Relaxed structures: V(110) on MgF2(100) (rutile structure)

The metal film is strained to fit the substrate, and the learned potential PET-MAD placed it. DFT then relaxed the substrate's upper half and the film's two nearest planes, with the rest of the film rigid.

The substrate's slab alone (32 F and 16 Mg atoms), relaxed in r2SCAN+rVV10:
48
Lattice="-4.6043 6.0764 0 -4.6043 -6.0764 0 0 0 28.0272" pbc="T T F"
F -2.977 -3.041 5.5
F -7.582 -0.003 5.5
F -2.977 -0.003 5.5
F -2.977 3.035 5.5
Mg -6.971 -1.522 6.459
Mg -2.367 -1.522 6.459
Mg -6.971 1.516 6.459
Mg -2.367 1.516 6.459
F -5.902 -3.04 7.314
F -5.902 -0.002 7.314
F -1.298 -0.002 7.314
F -5.902 3.036 7.314
F -3.661 -4.559 7.907
F -3.661 -1.52 7.907
F -3.661 1.518 7.907
F -3.661 4.556 7.907
Mg -4.603 -3.039 8.783
Mg -4.603 -0.001 8.783
Mg -4.603 3.037 8.783
Mg -4.603 6.076 8.783
F -5.513 -4.557 9.692
F -5.513 -1.519 9.692
F -5.513 1.519 9.692
F -5.513 4.557 9.692
F -3.211 -3.038 10.178
F -7.815 0 10.178
F -3.211 0 10.178
F -3.211 3.038 10.178
Mg -6.905 -1.52 11.086
Mg -2.301 -1.52 11.086
Mg -6.905 1.518 11.086
Mg -2.301 1.518 11.086
F -5.964 -3.04 11.963
F -5.964 -0.001 11.963
F -1.36 -0.001 11.963
F -5.964 3.037 11.963
F -3.601 -4.56 12.555
F -3.601 -1.522 12.555
F -3.601 1.517 12.555
F -3.601 4.555 12.555
Mg -4.669 -3.042 13.409
Mg -4.669 -0.004 13.409
Mg -0.064 -0.004 13.409
Mg -4.669 3.034 13.409
F -5.275 -4.561 14.371
F -5.275 -1.523 14.371
F -5.275 1.515 14.371
F -5.275 4.553 14.371

The strained film alone (36 V atoms), relaxed in r2SCAN+rVV10:
36
Lattice="-4.6043 6.0764 0 -4.6043 -6.0764 0 0 0 28.0272" pbc="T T F"
V -4.6 -4.67 16.718
V -3.065 -2.644 16.718
V -5.623 -1.969 16.718
V -8.181 -1.294 16.718
V -1.531 -0.619 16.718
V -4.089 0.056 16.718
V -6.646 0.732 16.718
V -2.554 2.082 16.718
V -5.112 2.757 16.718
V -5.112 -3.319 18.712
V -3.577 -1.293 18.712
V -6.135 -0.618 18.712
V -8.693 0.057 18.712
V -2.043 0.732 18.712
V -4.601 1.407 18.712
V -7.158 2.082 18.712
V -3.066 3.433 18.712
V -5.624 4.108 18.712
V -4.6 -4.668 20.809
V -3.065 -2.643 20.809
V -5.623 -1.968 20.809
V -8.181 -1.293 20.809
V -1.53 -0.617 20.809
V -4.088 0.058 20.809
V -6.646 0.733 20.809
V -2.554 2.083 20.809
V -5.112 2.758 20.809
V -5.112 -3.318 22.913
V -3.577 -1.293 22.913
V -6.135 -0.617 22.913
V -8.693 0.058 22.913
V -2.042 0.733 22.913
V -4.6 1.408 22.913
V -7.158 2.083 22.913
V -3.065 3.433 22.913
V -5.623 4.109 22.913
